Relaxed crystal structures

BN (P-6m2), relaxed in HSEsol:
{"group": "P-6m2", "cell": {"a": 2.49, "c": 7.01}, "sites": [["B", "1a", 0, 0, 0], ["N", "1c", "1/3", "2/3", 0], ["B", "1d", "1/3", "2/3", 0.5], ["N", "1f", "2/3", "1/3", 0.5]]}

BeGeN2 (Pmc21), relaxed in HSEsol:
{"group": "Pmc2_1", "cell": {"a": 2.96, "b": 5.064, "c": 4.795}, "sites": [["Be", "2a", 0, 0.3352, 0], ["Ge", "2b", 0.5, 0.8243, 0.0006], ["N", "2a", 0, 0.347, 0.3655], ["N", "2b", 0.5, 0.8256, 0.3867]]}
